Relaxed surfaces of PrMn2SiGe (I4mm)

Miller indices refer to the conventional cell with roughly a = 4.2 Å, c = 10.7 Å. A slab's termination, or an adsorbate's site, needn't be the most stable one. Unless it was free, the lattice is the bulk crystal's, which may come from another functional.

A (001) slab (4 Ge, 8 Mn, 4 Pr and 4 Si atoms), relaxed in r2SCAN with the first 10 atoms held:
20
Lattice="4.1628 0 0 0 4.1628 0 0 0 35.8386" pbc="T T F"
Pr 2.081 2.081 13.162
Si 0 0 14.456
Mn 2.081 0 15.85
Mn 0 2.081 15.85
Ge 2.081 2.081 17.293
Pr 0 0 18.545
Si 2.081 2.081 19.824
Mn 2.081 0 21.172
Mn 0 2.081 21.172
Ge 0 0 22.661
Pr 0 0 7.96
Si 2.081 2.081 8.923
Mn 2.081 0 10.395
Mn 0 2.081 10.395
Ge 0 0 11.877
Pr 2.081 2.081 23.979
Si 0 0 25.232
Mn 2.081 0 26.596
Mn 0 2.081 26.596
Ge 2.081 2.081 27.874

A (103) slab (16 Ge, 32 Mn, 16 Pr and 16 Si atoms), relaxed in r2SCAN with the first 40 atoms held:
80
Lattice="4.1628 0 0 0 32.9758 0 0 0 25.1194" pbc="T T F"
Mn 0 6.839 10.544
Mn 2.081 15.043 10.498
Mn 0 23.327 10.544
Mn 2.081 31.531 10.498
Si 0 4.352 10.847
Si 2.081 12.587 10.836
Si 0 20.84 10.847
Si 2.081 29.075 10.836
Pr 2.081 1.931 11.226
Pr 0 10.175 11.227
Pr 2.081 18.419 11.226
Pr 0 26.663 11.227
Ge 2.081 7.781 11.637
Ge 0 16.016 11.626
Ge 2.081 24.269 11.637
Ge 0 32.504 11.626
Mn 2.081 5.263 11.903
Mn 0 13.467 11.857
Mn 2.081 21.751 11.903
Mn 0 29.955 11.857
Mn 2.081 11.89 13.216
Mn 2.081 28.378 13.216
Mn 0 3.686 13.262
Mn 0 20.174 13.262
Si 0 1.199 13.565
Si 2.081 9.434 13.554
Si 0 17.687 13.565
Si 2.081 25.922 13.554
Pr 0 7.022 13.945
Pr 2.081 15.266 13.944
Pr 0 23.51 13.945
Pr 2.081 31.754 13.944
Ge 0 12.863 14.344
Ge 0 29.351 14.344
Ge 2.081 4.628 14.355
Ge 2.081 21.116 14.355
Mn 2.081 2.11 14.621
Mn 0 10.314 14.575
Mn 2.081 18.598 14.621
Mn 0 26.802 14.575
Mn 2.081 1.539 7.954
Mn 0 9.8 8.004
Mn 2.081 18.026 7.954
Mn 0 26.288 8.004
Si 0 7.348 8.133
Si 2.081 15.574 8.082
Si 0 23.836 8.133
Si 2.081 32.062 8.082
Pr 2.081 5.098 8.605
Pr 0 13.336 8.566
Pr 2.081 21.586 8.605
Pr 0 29.824 8.566
Ge 0 2.738 8.803
Ge 2.081 11.015 8.777
Ge 0 19.226 8.803
Ge 2.081 27.503 8.777
Mn 0 0.106 9.077
Mn 2.081 8.407 9.105
Mn 0 16.594 9.077
Mn 2.081 24.895 9.105
Mn 0 0.562 16.037
Mn 2.081 8.756 16.01
Mn 0 17.05 16.037
Mn 2.081 25.244 16.01
Si 2.081 6.217 16.367
Si 0 14.491 16.353
Si 2.081 22.705 16.367
Si 0 30.979 16.353
Pr 0 3.854 16.606
Pr 2.081 12.098 16.568
Pr 0 20.342 16.606
Pr 2.081 28.586 16.568
Ge 2.081 1.621 17.129
Mn 0 7.348 17.133
Ge 0 9.85 17.08
Ge 2.081 18.109 17.129
Mn 0 23.836 17.133
Ge 0 26.337 17.08
Mn 2.081 15.608 17.175
Mn 2.081 32.096 17.175

A (104) slab (20 Ge, 40 Mn, 20 Pr and 20 Si atoms, net moment 0.4 μB), relaxed in r2SCAN with the first 50 atoms held:
100
Lattice="4.1628 0 0 0 39.6562 0 0 0 29.2313" pbc="T T F"
Mn 0 3.169 12.29
Pr 2.081 8.16 12.344
Si 0 10.611 12.3
Mn 0 13.116 12.341
Mn 0 22.997 12.29
Pr 2.081 27.988 12.344
Si 0 30.439 12.3
Mn 0 32.944 12.341
Ge 0 5.725 12.411
Ge 0 25.553 12.411
Mn 2.081 1.421 13.42
Si 2.081 18.769 13.418
Mn 2.081 21.249 13.42
Si 2.081 38.597 13.418
Mn 2.081 11.368 13.471
Pr 0 16.327 13.474
Mn 2.081 31.196 13.471
Pr 0 36.155 13.474
Ge 2.081 13.899 13.553
Ge 2.081 33.727 13.553
Mn 0 19.501 14.55
Mn 0 39.329 14.55
Pr 2.081 4.664 14.604
Si 0 7.115 14.56
Mn 0 9.62 14.601
Pr 2.081 24.493 14.604
Si 0 26.943 14.56
Mn 0 29.448 14.601
Ge 0 2.229 14.671
Ge 0 22.058 14.671
Mn 2.081 7.872 15.732
Pr 0 12.831 15.734
Si 2.081 15.273 15.678
Mn 2.081 17.753 15.68
Mn 2.081 27.7 15.732
Pr 0 32.659 15.734
Si 2.081 35.101 15.678
Mn 2.081 37.581 15.68
Ge 2.081 10.403 15.813
Ge 2.081 30.232 15.813
Si 0 3.619 16.82
Mn 0 16.005 16.81
Si 0 23.447 16.82
Mn 0 35.833 16.81
Pr 2.081 1.169 16.864
Mn 0 6.124 16.862
Ge 0 18.562 16.931
Pr 2.081 20.997 16.864
Mn 0 25.952 16.862
Ge 0 38.39 16.931
Si 0 37.238 7.793
Mn 0 0.047 7.968
Pr 2.081 35.092 8.022
Si 2.081 5.779 8.85
Ge 2.081 1.151 8.885
Mn 2.081 38.19 8.885
Pr 0 3.498 9.012
Mn 2.081 8.227 9.06
Mn 0 6.657 9.966
Si 0 13.964 10.022
Si 0 33.844 9.959
Ge 0 9.302 10.052
Pr 2.081 11.665 10.187
Mn 0 16.414 10.218
Mn 0 36.396 10.155
Pr 2.081 31.589 10.307
Si 2.081 2.425 11.117
Mn 2.081 14.874 11.132
Si 2.081 22.128 11.118
Mn 2.081 4.931 11.181
Ge 2.081 17.509 11.161
Mn 2.081 34.68 11.203
Pr 0 39.651 11.223
Pr 0 19.849 11.253
Mn 2.081 24.566 11.329
Ge 2.081 37.229 11.292
Mn 2.081 24.382 17.835
Si 2.081 11.729 17.949
Mn 2.081 14.204 17.91
Pr 0 29.141 17.935
Mn 2.081 4.316 17.989
Pr 0 9.3 18.006
Si 2.081 31.515 18.024
Mn 2.081 34.08 18.013
Ge 2.081 6.871 18.1
Ge 2.081 26.857 18.122
Mn 0 32.526 18.937
Mn 0 12.451 19.047
Ge 0 14.887 18.987
Pr 2.081 37.296 19.018
Si 0 0.039 19.13
Mn 0 2.605 19.174
Ge 0 35.009 19.229
Mn 2.081 1.003 20.105
Pr 0 5.737 20.194
Mn 2.081 10.629 20.186
Si 2.081 8.094 20.302
Ge 2.081 3.474 20.406
Mn 0 8.979 21.244
Ge 0 11.418 21.241

A (112) slab (20 Ge, 40 Mn, 20 Pr and 20 Si atoms), relaxed in r2SCAN with the first 28 atoms held:
100
Lattice="5.8871 0 0 0 24.5397 0 0 0 27.1185" pbc="T T F"
Si 2.944 1.113 11.584
Si 2.944 7.261 11.591
Si 2.944 13.383 11.584
Si 2.944 19.531 11.591
Ge 0 3.603 12.945
Ge 0 15.873 12.945
Ge 0 9.75 12.952
Ge 0 22.02 12.952
Mn 1.472 1.59 13.522
Mn 4.415 1.59 13.522
Mn 1.472 13.859 13.522
Mn 4.415 13.859 13.522
Pr 2.944 4.713 13.552
Mn 1.472 7.778 13.551
Mn 4.415 7.778 13.551
Pr 2.944 10.849 13.553
Pr 2.944 16.983 13.552
Mn 1.472 20.048 13.551
Mn 4.415 20.048 13.551
Pr 2.944 23.119 13.553
Si 0 5.849 14.173
Si 0 11.971 14.166
Si 0 18.118 14.173
Si 0 24.241 14.166
Ge 2.944 2.19 15.528
Ge 2.944 8.338 15.535
Ge 2.944 14.46 15.528
Ge 2.944 20.608 15.535
Ge 0 0.242 7.721
Ge 0 12.512 7.721
Ge 0 6.355 7.827
Ge 0 18.624 7.827
Pr 2.944 1.267 8.377
Mn 1.464 4.395 8.4
Mn 4.423 4.395 8.4
Mn 1.443 10.571 8.43
Mn 4.444 10.571 8.43
Pr 2.944 13.537 8.377
Mn 1.464 16.665 8.4
Mn 4.423 16.665 8.4
Mn 1.443 22.841 8.43
Mn 4.444 22.841 8.43
Pr 2.944 7.415 8.464
Pr 2.944 19.685 8.464
Si 0 2.413 8.865
Si 0 8.562 8.919
Si 0 14.683 8.865
Si 0 20.832 8.919
Ge 2.944 4.997 10.402
Ge 2.944 11.149 10.386
Ge 2.944 17.267 10.402
Ge 2.944 23.419 10.386
Mn 1.447 2.983 10.902
Mn 4.44 2.983 10.902
Mn 1.442 9.168 10.941
Mn 4.445 9.168 10.941
Mn 1.447 15.253 10.902
Mn 4.44 15.253 10.902
Mn 1.442 21.438 10.941
Mn 4.445 21.438 10.941
Pr 0 6.12 11.032
Pr 0 12.257 10.999
Pr 0 18.39 11.032
Pr 0 24.527 10.999
Mn 1.436 0.198 16.136
Mn 4.451 0.198 16.136
Pr 0 3.306 16.065
Pr 0 9.436 16.098
Mn 1.436 12.468 16.136
Mn 4.451 12.468 16.136
Pr 0 15.576 16.065
Pr 0 21.706 16.098
Mn 1.44 6.385 16.177
Mn 4.447 6.385 16.177
Mn 1.44 18.655 16.177
Mn 4.447 18.655 16.177
Si 2.944 4.458 16.72
Si 2.944 10.575 16.722
Si 2.944 16.727 16.72
Si 2.944 22.845 16.722
Ge 0 0.865 18.236
Ge 0 13.135 18.236
Ge 0 7.008 18.308
Ge 0 19.278 18.308
Pr 2.944 2.016 18.634
Mn 1.47 11.073 18.645
Mn 4.417 11.073 18.645
Pr 2.944 14.286 18.634
Mn 1.47 23.343 18.645
Mn 4.417 23.343 18.645
Mn 1.487 4.981 18.68
Mn 4.4 4.981 18.68
Pr 2.944 8.161 18.716
Mn 1.487 17.25 18.68
Mn 4.4 17.25 18.68
Pr 2.944 20.431 18.716
Si 0 3.116 19.215
Si 0 15.386 19.215
Si 0 9.234 19.298
Si 0 21.504 19.298
